Relaxed structures from a DFT study of CH2CCCHCHC adsorbed on Al/Ir-terminated IrAl(110)

They can include metastable forms and reference structures, such as a clean host or a free molecule. Learned potentials proposed many of the starting structures, and made any amorphous part.

A slab (Al32C6H4Ir32), relaxed in rev-vdW-DF2 with the first 32 atoms held:
74
Lattice="10.4141 0 0 -3.4714 9.8185 0 0 0 22.5" pbc="T T F"
Ir 0.868 1.227 6
Al 3.471 1.227 6
Ir 6.075 1.227 6
Al 8.678 1.227 6
Al 0 3.682 6
Ir 2.603 3.682 6
Al 5.207 3.682 6
Ir 7.81 3.682 6
Ir -0.868 6.136 6
Al 1.736 6.136 6
Ir 4.339 6.136 6
Al 6.943 6.136 6
Al -1.736 8.591 6
Ir 0.868 8.591 6
Al 3.471 8.591 6
Ir 6.075 8.591 6
Al 0 0 8.126
Ir 2.603 0 8.126
Al 5.207 0 8.126
Ir 7.81 0 8.126
Ir -0.868 2.455 8.126
Al 1.736 2.455 8.126
Ir 4.339 2.455 8.126
Al 6.943 2.455 8.126
Al -1.736 4.909 8.126
Ir 0.868 4.909 8.126
Al 3.471 4.909 8.126
Ir 6.075 4.909 8.126
Ir -2.603 7.364 8.126
Al 0 7.364 8.126
Ir 2.603 7.364 8.126
Al 5.207 7.364 8.126
Ir 0.897 1.2 10.21
Ir 6.071 1.235 10.203
Ir 2.617 3.675 10.202
Ir 7.784 3.684 10.214
Ir 4.37 6.125 10.22
Ir -0.899 6.155 10.242
Ir 0.842 8.619 10.199
Ir 6.104 8.56 10.247
Al 3.491 1.245 10.287
Al 8.685 1.232 10.251
Al 0.004 3.673 10.266
Al 5.205 3.673 10.256
Al 1.736 6.139 10.251
Al 6.95 6.127 10.262
Al -1.732 8.587 10.28
Al 3.456 8.597 10.261
Ir 7.811 0.033 12.258
Ir -0.832 2.419 12.263
Ir 4.38 2.493 12.293
Ir 0.926 4.881 12.27
Ir 2.587 7.342 12.255
Ir 6.198 4.95 12.358
Ir -0.835 9.737 12.353
Al 10.369 0.013 12.526
Al 1.755 2.418 12.49
Al 6.986 2.474 12.542
Al -1.605 4.832 12.513
Al 3.515 4.928 12.507
Ir -2.498 7.332 12.495
Al 0.078 7.297 12.536
Al 5.063 7.455 12.498
Al 1.755 9.808 12.499
C 6.432 6.377 13.706
C -2.531 8.487 14.252
C -1.543 9.556 14.306
C 6.178 6.975 14.932
C 6.978 8.101 15.236
C 2.352 0.358 15.434
H 3.093 1.157 15.406
H 5.42 6.582 15.615
H 6.886 8.639 16.185
H 1.983 0.053 16.419

A slab (Al32C6H4Ir32), relaxed in rev-vdW-DF2 with the first 32 atoms held:
74
Lattice="10.4141 0 0 -3.4714 9.8185 0 0 0 22.5" pbc="T T F"
Ir 0.868 1.227 6
Al 3.471 1.227 6
Ir 6.075 1.227 6
Al 8.678 1.227 6
Al 0 3.682 6
Ir 2.603 3.682 6
Al 5.207 3.682 6
Ir 7.81 3.682 6
Ir -0.868 6.136 6
Al 1.736 6.136 6
Ir 4.339 6.136 6
Al 6.943 6.136 6
Al -1.736 8.591 6
Ir 0.868 8.591 6
Al 3.471 8.591 6
Ir 6.075 8.591 6
Al 0 0 8.126
Ir 2.603 0 8.126
Al 5.207 0 8.126
Ir 7.81 0 8.126
Ir -0.868 2.455 8.126
Al 1.736 2.455 8.126
Ir 4.339 2.455 8.126
Al 6.943 2.455 8.126
Al -1.736 4.909 8.126
Ir 0.868 4.909 8.126
Al 3.471 4.909 8.126
Ir 6.075 4.909 8.126
Ir -2.603 7.364 8.126
Al 0 7.364 8.126
Ir 2.603 7.364 8.126
Al 5.207 7.364 8.126
Ir 0.862 1.233 10.193
Al 3.477 1.2 10.227
Ir 6.082 1.217 10.204
Ir 2.586 3.661 10.201
Ir 7.774 3.714 10.235
Ir -0.849 6.143 10.241
Ir 4.38 6.12 10.236
Ir 6.07 8.608 10.191
Al 8.683 1.245 10.262
Al -0.015 3.682 10.257
Al 5.205 3.659 10.279
Al 1.747 6.109 10.274
Al 6.961 6.159 10.251
Ir 0.917 8.533 10.275
Al -1.723 8.611 10.259
Al 3.482 8.588 10.275
Ir 7.822 0.025 12.277
Ir 2.611 0.07 12.264
Ir 4.328 2.364 12.258
Ir -0.857 2.475 12.274
Ir 0.937 4.877 12.348
Ir 7.788 7.408 12.25
Al 3.495 4.732 12.384
Ir 6.116 4.921 12.385
Ir 2.661 7.214 12.397
Al 0.024 0.048 12.533
Al 6.955 2.448 12.481
Al -1.694 4.924 12.46
Al 5.252 7.484 12.457
Al 1.756 9.756 12.506
Al 1.719 2.449 12.601
Al -0.184 7.52 12.622
C 1.122 6.575 13.676
C 4.995 5.751 13.911
C 3.739 6.333 14.022
C 5.968 4.95 14.58
H 5.655 4.003 15.03
C 1.578 6.247 14.993
H 6.8 5.451 15.081
C 2.93 6.207 15.214
H 0.86 5.978 15.775
H 3.377 5.911 16.167

A slab (Al32C6H4Ir32), relaxed in rev-vdW-DF2 with the first 32 atoms held:
74
Lattice="10.4141 0 0 -3.4714 9.8185 0 0 0 22.5" pbc="T T F"
Ir 0.868 1.227 6
Al 3.471 1.227 6
Ir 6.075 1.227 6
Al 8.678 1.227 6
Al 0 3.682 6
Ir 2.603 3.682 6
Al 5.207 3.682 6
Ir 7.81 3.682 6
Ir -0.868 6.136 6
Al 1.736 6.136 6
Ir 4.339 6.136 6
Al 6.943 6.136 6
Al -1.736 8.591 6
Ir 0.868 8.591 6
Al 3.471 8.591 6
Ir 6.075 8.591 6
Al 0 0 8.126
Ir 2.603 0 8.126
Al 5.207 0 8.126
Ir 7.81 0 8.126
Ir -0.868 2.455 8.126
Al 1.736 2.455 8.126
Ir 4.339 2.455 8.126
Al 6.943 2.455 8.126
Al -1.736 4.909 8.126
Ir 0.868 4.909 8.126
Al 3.471 4.909 8.126
Ir 6.075 4.909 8.126
Ir -2.603 7.364 8.126
Al 0 7.364 8.126
Ir 2.603 7.364 8.126
Al 5.207 7.364 8.126
Ir 0.903 1.211 10.2
Ir 6.065 1.238 10.202
Ir 2.612 3.68 10.203
Ir 7.79 3.707 10.22
Ir 4.35 6.112 10.214
Ir -0.907 6.154 10.247
Ir 0.833 8.609 10.21
Ir 6.103 8.568 10.242
Al 8.681 1.228 10.251
Al 3.482 1.251 10.287
Al 0.011 3.669 10.261
Al 5.2 3.677 10.257
Al 1.738 6.144 10.251
Al 6.931 6.141 10.263
Al -1.741 8.592 10.28
Al 3.462 8.592 10.265
Ir 7.765 0.045 12.27
Ir 9.532 2.432 12.255
Ir 4.362 2.505 12.293
Ir 0.899 4.92 12.258
Ir 2.559 7.386 12.263
Ir 2.517 0.003 12.354
Ir 6.072 5.039 12.358
Al 5.167 0.005 12.49
Al 10.325 0.051 12.536
Al 1.72 2.469 12.499
Al 6.946 2.501 12.507
Al -1.601 4.803 12.498
Al 3.475 4.956 12.542
Al 0.028 7.325 12.525
Al 5.092 7.461 12.513
Ir 7.746 7.452 12.496
C 7.339 5.734 13.706
C -1.569 7.806 14.252
C -0.89 9.093 14.307
C 7.99 5.693 14.931
C -1.63 6.823 15.236
H 3.536 0.842 15.409
C -0.442 9.695 15.435
H 7.873 4.846 15.614
H -1.091 6.915 16.184
H -0.606 9.243 16.419

A slab (Al32C6H4Ir32), relaxed in rev-vdW-DF2 with the first 32 atoms held:
74
Lattice="10.4141 0 0 -3.4714 9.8185 0 0 0 22.5" pbc="T T F"
Ir 0.868 1.227 6
Al 3.471 1.227 6
Ir 6.075 1.227 6
Al 8.678 1.227 6
Al 0 3.682 6
Ir 2.603 3.682 6
Al 5.207 3.682 6
Ir 7.81 3.682 6
Ir -0.868 6.136 6
Al 1.736 6.136 6
Ir 4.339 6.136 6
Al 6.943 6.136 6
Al -1.736 8.591 6
Ir 0.868 8.591 6
Al 3.471 8.591 6
Ir 6.075 8.591 6
Al 0 0 8.126
Ir 2.603 0 8.126
Al 5.207 0 8.126
Ir 7.81 0 8.126
Ir -0.868 2.455 8.126
Al 1.736 2.455 8.126
Ir 4.339 2.455 8.126
Al 6.943 2.455 8.126
Al -1.736 4.909 8.126
Ir 0.868 4.909 8.126
Al 3.471 4.909 8.126
Ir 6.075 4.909 8.126
Ir -2.603 7.364 8.126
Al 0 7.364 8.126
Ir 2.603 7.364 8.126
Al 5.207 7.364 8.126
Ir 0.854 1.234 10.19
Al 3.46 1.228 10.25
Ir 6.09 1.21 10.224
Al 8.678 1.237 10.247
Ir 2.571 3.719 10.231
Ir 7.817 3.676 10.198
Ir -0.833 6.106 10.224
Ir 4.296 6.148 10.236
Al -1.733 8.579 10.25
Ir 0.915 8.588 10.233
Al 3.493 8.607 10.25
Ir 6.068 8.614 10.206
Al -0.007 3.673 10.294
Al 5.202 3.681 10.251
Al 1.734 6.14 10.298
Al 6.939 6.134 10.258
Ir 4.326 2.453 12.239
Ir 9.509 2.406 12.279
Ir 6.084 4.888 12.261
Ir 7.808 7.355 12.261
Ir 4.385 9.72 12.341
Ir -0.929 9.811 12.256
Al 1.724 2.427 12.396
Ir 0.786 4.964 12.413
Ir 2.612 7.41 12.43
Al 6.914 2.429 12.473
Al 8.642 4.902 12.51
Al 5.27 7.278 12.484
Al -0.056 7.418 12.475
Al 5.023 0.091 12.603
Al 6.927 9.781 12.552
Al 3.582 4.805 12.69
C 3.021 9.132 13.718
C 2.243 5.265 14.169
C 2.544 6.641 14.296
C 1.089 4.593 14.624
H 1.122 3.515 14.809
C 3.104 8.782 15.073
H 0.36 5.131 15.241
C 2.826 7.453 15.4
H 3.39 9.529 15.82
H 2.833 7.069 16.424

A slab (Al32C6H4Ir32), relaxed in rev-vdW-DF2 with the first 32 atoms held:
74
Lattice="10.4141 0 0 -3.4714 9.8185 0 0 0 22.5" pbc="T T F"
Ir 0.868 1.227 6
Al 3.471 1.227 6
Ir 6.075 1.227 6
Al 8.678 1.227 6
Al 0 3.682 6
Ir 2.603 3.682 6
Al 5.207 3.682 6
Ir 7.81 3.682 6
Ir -0.868 6.136 6
Al 1.736 6.136 6
Ir 4.339 6.136 6
Al 6.943 6.136 6
Al -1.736 8.591 6
Ir 0.868 8.591 6
Al 3.471 8.591 6
Ir 6.075 8.591 6
Al 0 0 8.126
Ir 2.603 0 8.126
Al 5.207 0 8.126
Ir 7.81 0 8.126
Ir -0.868 2.455 8.126
Al 1.736 2.455 8.126
Ir 4.339 2.455 8.126
Al 6.943 2.455 8.126
Al -1.736 4.909 8.126
Ir 0.868 4.909 8.126
Al 3.471 4.909 8.126
Ir 6.075 4.909 8.126
Ir -2.603 7.364 8.126
Al 0 7.364 8.126
Ir 2.603 7.364 8.126
Al 5.207 7.364 8.126
Ir 0.879 1.214 10.229
Ir 6.026 1.242 10.248
Al 8.67 1.242 10.246
Ir 2.594 3.677 10.223
Ir 7.8 3.688 10.203
Ir -0.847 6.119 10.215
Al 1.747 6.124 10.246
Al 6.942 6.142 10.237
Ir 4.341 6.161 10.194
Ir 0.855 8.592 10.243
Ir 6.07 8.604 10.195
Al 3.468 1.222 10.293
Al -0.018 3.68 10.287
Al 5.212 3.695 10.292
Al -1.765 8.591 10.266
Al 3.484 8.611 10.279
Ir 7.871 0.053 12.277
Ir 9.485 2.466 12.287
Ir 6.122 4.966 12.278
Ir 2.614 7.232 12.321
Ir 7.743 7.343 12.268
Ir 2.55 0.167 12.423
Ir 4.295 2.44 12.437
Al 1.592 2.564 12.412
Al 3.581 4.866 12.426
Ir 0.951 5.035 12.415
Al -0.197 7.474 12.359
Al 6.901 2.483 12.517
Al 5.18 7.395 12.548
Al 1.923 9.702 12.533
Al 0.004 0.004 12.562
Al -1.71 4.92 12.566
C 1.265 6.636 13.692
C 3.571 1.04 14.031
C 0.627 9.561 14.068
C 3.695 2.314 14.621
H 2.816 2.934 14.816
C 0.716 7.21 14.866
C 0.496 8.571 15.089
H 4.507 2.453 15.343
H 0.358 6.517 15.638
H 0.104 8.871 16.068
